Relaxed structures: Fm-3m CoSi2(110) on Pm-3m SrTiO3(100)

3 cells of CoSi2(110) on 4 of SrTiO3(100), with [001] along [011]; the film is strained by +4.0% and −2.0% in the plane and −1.1% along its normal. The learned potential PET-MAD placed the film on the substrate, for up to three pairs of terminations. DFT then relaxed up to 6 Å on each side of the interface, with the rest of the substrate held and the rest of the film rigid, and the same atoms of each slab alone.

The interface (21 Co, 60 O, 42 Si, 20 Sr and 20 Ti atoms), relaxed in r2SCAN+rVV10:
163
Lattice="3.902 3.902 0 -7.804 7.804 0 0 0 44.8" pbc="T T F"
O 1.948 1.948 6.98
O -1.954 5.85 6.98
O 1.948 5.85 6.98
O -1.954 9.752 6.98
Sr -3.898 3.904 7.189
Sr 0.004 3.904 7.189
Sr -7.8 7.806 7.189
Sr -3.898 7.806 7.189
O -0.001 1.949 8.926
Ti -1.95 1.952 8.881
Ti 1.952 1.952 8.881
O -1.952 3.9 8.925
O 1.95 3.9 8.925
Ti -5.852 5.854 8.881
O -3.903 5.851 8.926
Ti -1.95 5.854 8.881
O -0.001 5.851 8.926
O -5.854 7.802 8.925
O -1.952 7.802 8.925
O -3.903 9.753 8.926
Sr 0.002 0.001 10.934
O 1.95 1.949 10.892
Sr -3.9 3.903 10.934
Sr 0.002 3.903 10.934
O -1.952 5.851 10.892
O 1.95 5.851 10.892
Sr -3.9 7.805 10.934
O -1.952 9.753 10.892
Ti -1.951 1.951 12.827
O 0 1.951 12.827
Ti 1.951 1.951 12.827
O -1.951 3.902 12.827
O 1.951 3.902 12.827
Ti -5.853 5.853 12.827
O -3.902 5.853 12.827
Ti -1.951 5.853 12.827
O 0 5.853 12.827
O -5.853 7.804 12.827
O -1.951 7.804 12.827
O -3.902 9.755 12.827
Sr 0 0 14.778
O -1.951 1.951 14.778
O 1.951 1.951 14.778
Sr -3.902 3.902 14.778
Sr 0 3.902 14.778
O -5.853 5.853 14.778
O -1.951 5.853 14.778
Sr -3.902 7.804 14.778
Ti -1.951 1.951 16.729
O 0 1.951 16.729
Ti 1.951 1.951 16.729
O -1.951 3.902 16.729
O 1.951 3.902 16.729
Ti -5.853 5.853 16.729
O -3.902 5.853 16.729
Ti -1.951 5.853 16.729
O 0 5.853 16.729
O -5.853 7.804 16.729
O -1.951 7.804 16.729
O -3.902 9.755 16.729
Sr 0 0 18.68
O -1.951 1.951 18.68
O 1.951 1.951 18.68
Sr -3.902 3.902 18.68
Sr 0 3.902 18.68
O -5.853 5.853 18.68
O -1.951 5.853 18.68
Sr -3.902 7.804 18.68
Ti 1.966 1.971 20.637
O -1.947 3.884 20.625
O 1.972 3.917 20.567
O -3.918 5.86 20.625
Ti -1.957 5.852 20.631
O -0.001 5.853 20.62
Ti 1.936 5.851 20.608
O -1.942 7.801 20.62
Ti -1.958 9.746 20.607
O -3.885 9.766 20.568
O 0.035 1.971 20.689
O -5.837 7.836 20.688
Sr 0.003 0.006 22.456
O -1.999 5.804 22.541
Sr -0.002 7.804 22.515
Sr -0.006 3.897 22.592
O 1.924 5.768 22.567
Sr -3.91 7.801 22.592
O -2.033 9.728 22.568
O 2.168 2.167 22.671
O -0.056 1.832 24.194
O -5.973 7.749 24.194
O 0.045 5.965 24.305
O -1.84 7.85 24.304
Ti 1.705 1.706 24.547
Ti -1.905 5.9 24.511
Ti 1.855 5.927 24.469
Ti -1.878 9.66 24.468
O -1.794 3.933 24.563
O -3.872 6.011 24.564
O 1.623 3.968 25.116
O -3.836 9.428 25.117
Co -1.508 3.889 26.58
Co -3.917 6.297 26.58
Si 1.074 3.578 26.687
Si -4.227 8.88 26.687
Si -3.754 4.052 26.914
Co 1.358 1.359 27.045
Si -0.816 1.799 27.028
Si -1.616 6.189 26.98
Si -6.006 6.989 27.029
Co 1.904 4.586 28.59
Si -0.384 4.8 28.59
Si -3.005 7.421 28.59
Co -3.219 9.71 28.59
Si 0.272 0.273 28.709
Si 2.361 2.362 28.716
Si -2.295 2.972 28.667
Si -4.833 5.51 28.667
Co -0.691 7.114 28.763
Co 1.297 1.298 30.488
Si -1.006 1.612 30.508
Si 0.976 3.6 30.502
Co -1.301 3.89 30.501
Si -3.583 4.223 30.547
Co -3.915 6.504 30.501
Si -6.193 6.799 30.508
Si -4.204 8.781 30.503
Si -1.652 6.153 30.564
Si 0.326 0.328 32.371
Si 2.263 2.263 32.37
Si -2.275 2.93 32.371
Co 1.945 4.548 32.37
Si -0.339 4.865 32.37
Si -4.876 5.531 32.371
Co -0.656 7.149 32.37
Si -2.94 7.466 32.37
Co -3.258 9.751 32.37
Co 1.294 1.298 34.227
Si -0.992 1.612 34.207
Si 0.981 3.587 34.209
Co -1.308 3.899 34.227
Si -3.594 4.214 34.207
Si -1.62 6.188 34.209
Co -3.909 6.5 34.227
Si -6.195 6.815 34.207
Si -4.221 8.79 34.209
Si 0.33 0.336 36.069
Si 2.258 2.264 36.072
Si -2.271 2.938 36.069
Co 1.943 4.551 36.091
Si -0.343 4.865 36.072
Si -4.872 5.539 36.069
Co -0.658 7.153 36.091
Si -2.945 7.467 36.072
Co -3.259 9.754 36.091
Si -0.925 1.683 37.83
Si 0.905 3.515 37.825
Si -3.526 4.284 37.83
Si -1.696 6.117 37.825
Si -6.128 6.886 37.83
Si -4.297 8.718 37.825
Co 1.291 1.299 37.891
Co -1.31 3.9 37.891
Co -3.912 6.502 37.891

The strained slab of Fm-3m CoSi2(110) alone (21 Co and 42 Si atoms), relaxed in r2SCAN+rVV10:
63
Lattice="3.902 3.902 0 -7.804 7.804 0 0 0 25.6" pbc="T T F"
Co 1.318 1.319 7.222
Co -1.372 4.009 7.227
Co -3.795 6.432 7.227
Si -0.924 1.75 7.32
Si 0.887 3.561 7.321
Si -3.671 4.133 7.259
Si -1.497 6.308 7.259
Si -6.054 6.88 7.32
Si -4.243 8.691 7.32
Co 1.958 4.581 9.047
Co -3.223 9.762 9.047
Si 0.348 0.348 9.064
Si 2.289 2.289 9.064
Si -2.266 2.983 9.089
Si -0.346 4.903 9.089
Si -4.821 5.538 9.089
Si -2.901 7.458 9.089
Co -0.632 7.171 9.188
Co 1.319 1.318 10.928
Si -0.971 1.626 10.933
Si 1.011 3.607 10.934
Co -1.271 3.908 10.944
Co -3.895 6.532 10.944
Si -6.178 6.833 10.933
Si -4.196 8.815 10.934
Si -3.548 4.256 10.98
Si -1.619 6.185 10.98
Si 0.35 0.35 12.802
Si 2.287 2.285 12.802
Si -2.251 2.952 12.802
Co 1.969 4.57 12.802
Si -0.315 4.887 12.802
Si -4.852 5.553 12.802
Co -0.632 7.172 12.802
Si -2.916 7.488 12.802
Co -3.234 9.773 12.802
Si -0.968 1.634 14.639
Si 1.005 3.609 14.641
Si -3.57 4.236 14.639
Si -1.596 6.21 14.641
Si -6.171 6.837 14.639
Si -4.197 8.812 14.641
Co 1.318 1.32 14.658
Co -1.284 3.921 14.658
Co -3.885 6.522 14.658
Si 0.354 0.359 16.501
Si 2.282 2.286 16.503
Si -2.247 2.96 16.501
Co 1.968 4.574 16.522
Si -0.319 4.888 16.503
Si -4.848 5.561 16.501
Co -0.634 7.175 16.522
Si -2.921 7.489 16.503
Co -3.235 9.776 16.522
Co 1.315 1.321 18.323
Si -0.901 1.705 18.261
Si 0.93 3.538 18.257
Co -1.286 3.922 18.323
Si -3.502 4.306 18.261
Si -1.672 6.139 18.257
Co -3.888 6.524 18.323
Si -6.103 6.908 18.261
Si -4.273 8.74 18.257

The interface (21 Co, 60 O, 42 Si, 20 Sr and 20 Ti atoms), relaxed in r2SCAN+rVV10:
163
Lattice="3.902 3.902 0 -7.804 7.804 0 0 0 44.8" pbc="T T F"
O 0.046 1.98 6.746
O -1.913 3.937 6.74
O 1.989 3.937 6.74
O -3.856 5.881 6.746
O 0.046 5.881 6.746
O -5.815 7.839 6.74
O -1.913 7.839 6.74
O -3.856 9.783 6.746
Ti 1.89 1.905 6.834
Ti -2.012 5.806 6.834
Ti 1.89 5.806 6.834
Ti -2.012 9.708 6.834
Sr -0.035 3.886 8.574
Sr 3.867 3.886 8.574
Sr -3.937 7.787 8.574
Sr -0.035 7.787 8.574
O -1.932 1.957 8.674
O -5.834 5.859 8.674
O -1.932 5.859 8.674
O -5.834 9.761 8.674
Ti 1.908 1.948 10.642
O 0.022 1.952 10.624
O -1.923 3.902 10.625
O 1.979 3.902 10.625
Ti -1.994 5.85 10.642
Ti 1.908 5.85 10.642
O -3.88 5.854 10.624
O 0.022 5.854 10.624
O -5.825 7.804 10.625
O -1.923 7.804 10.625
O -3.88 9.756 10.624
Ti -1.994 9.752 10.642
Sr 0 0 12.564
O -1.951 1.951 12.564
O 1.951 1.951 12.564
Sr -3.902 3.902 12.564
Sr 0 3.902 12.564
O -5.853 5.853 12.564
O -1.951 5.853 12.564
Sr -3.902 7.804 12.564
Ti -1.951 1.951 14.515
O 0 1.951 14.515
Ti 1.951 1.951 14.515
O -1.951 3.902 14.515
O 1.951 3.902 14.515
Ti -5.853 5.853 14.515
O -3.902 5.853 14.515
Ti -1.951 5.853 14.515
O 0 5.853 14.515
O -5.853 7.804 14.515
O -1.951 7.804 14.515
O -3.902 9.755 14.515
Sr 0 0 16.466
O -1.951 1.951 16.466
O 1.951 1.951 16.466
Sr -3.902 3.902 16.466
Sr 0 3.902 16.466
O -5.853 5.853 16.466
O -1.951 5.853 16.466
Sr -3.902 7.804 16.466
Ti -1.951 1.951 18.417
O 0 1.951 18.417
Ti 1.951 1.951 18.417
O -1.951 3.902 18.417
O 1.951 3.902 18.417
Ti -5.853 5.853 18.417
O -3.902 5.853 18.417
Ti -1.951 5.853 18.417
O 0 5.853 18.417
O -5.853 7.804 18.417
O -1.951 7.804 18.417
O -3.902 9.755 18.417
Sr -0.002 0.003 20.341
Sr -3.892 3.893 20.333
Sr -0.028 3.93 20.332
O -5.892 5.892 20.345
O -1.953 5.856 20.322
Sr -3.867 7.77 20.323
O -1.895 1.897 20.357
O 1.929 1.974 20.408
O -1.943 3.897 22.263
Ti -1.94 5.843 22.341
O 0.006 5.84 22.263
O -3.909 5.855 22.256
O -5.857 7.826 22.346
O -1.946 7.812 22.257
Ti -5.845 9.748 22.277
O -3.923 9.755 22.345
O 0.038 1.944 22.442
Ti -1.95 1.951 22.411
O 1.965 3.866 22.441
Ti -5.839 5.84 22.355
Sr -3.916 3.917 24.109
Sr -0.032 3.935 24.126
Sr -3.878 7.781 24.059
O -2.019 2.02 24.238
O -5.845 5.847 24.226
O -1.969 5.872 24.187
Sr -7.754 7.755 24.186
O -5.727 9.635 24.584
Co -5.649 9.559 26.456
Si -0.116 2.081 27.101
Si 1.831 4.027 27.101
Co -3.024 6.937 27.086
Si -5.266 7.311 27.082
Si -3.399 9.178 27.081
Co -0.414 4.326 27.173
Si -2.682 4.653 27.229
Si -0.74 6.594 27.23
Co -6.316 6.327 28.805
Si -6.564 8.619 28.844
Si -4.706 10.476 28.845
Co -1.041 1.051 28.887
Si -4.01 5.967 28.927
Si -2.055 7.922 28.927
Si -1.407 3.34 28.969
Co -3.681 3.692 29.031
Si 0.572 5.319 28.969
Co -5.622 9.535 30.716
Si -0.109 2.034 30.778
Si 1.879 4.021 30.779
Co -0.405 4.317 30.791
Si -2.68 4.692 30.81
Si -0.779 6.593 30.81
Co -3.056 6.968 30.77
Si -5.341 7.243 30.753
Si -3.331 9.254 30.753
Co -1.075 1.087 32.629
Si -1.393 3.37 32.629
Co -3.677 3.688 32.629
Si 0.543 5.305 32.629
Si -3.995 5.971 32.629
Co -6.278 6.289 32.629
Si -2.058 7.906 32.629
Si -6.596 8.573 32.629
Si -4.66 10.508 32.629
Si -0.111 2.053 34.465
Si 1.863 4.027 34.467
Co -0.426 4.339 34.485
Si -2.712 4.654 34.465
Si -0.738 6.629 34.467
Co -3.027 6.941 34.485
Si -5.313 7.255 34.465
Si -3.34 9.23 34.467
Co -5.628 9.542 34.485
Co -1.077 1.09 36.349
Si -1.389 3.378 36.328
Co -3.678 3.691 36.349
Si 0.538 5.306 36.33
Si -3.991 5.979 36.328
Co -6.28 6.293 36.349
Si -2.063 7.907 36.33
Si -6.592 8.581 36.328
Si -4.664 10.508 36.33
Si -0.043 2.123 38.088
Si 1.787 3.956 38.084
Co -0.429 4.341 38.149
Si -2.645 4.724 38.088
Si -0.814 6.557 38.084
Co -3.03 6.942 38.149
Si -5.246 7.326 38.088
Si -3.416 9.158 38.084
Co -5.631 9.543 38.149
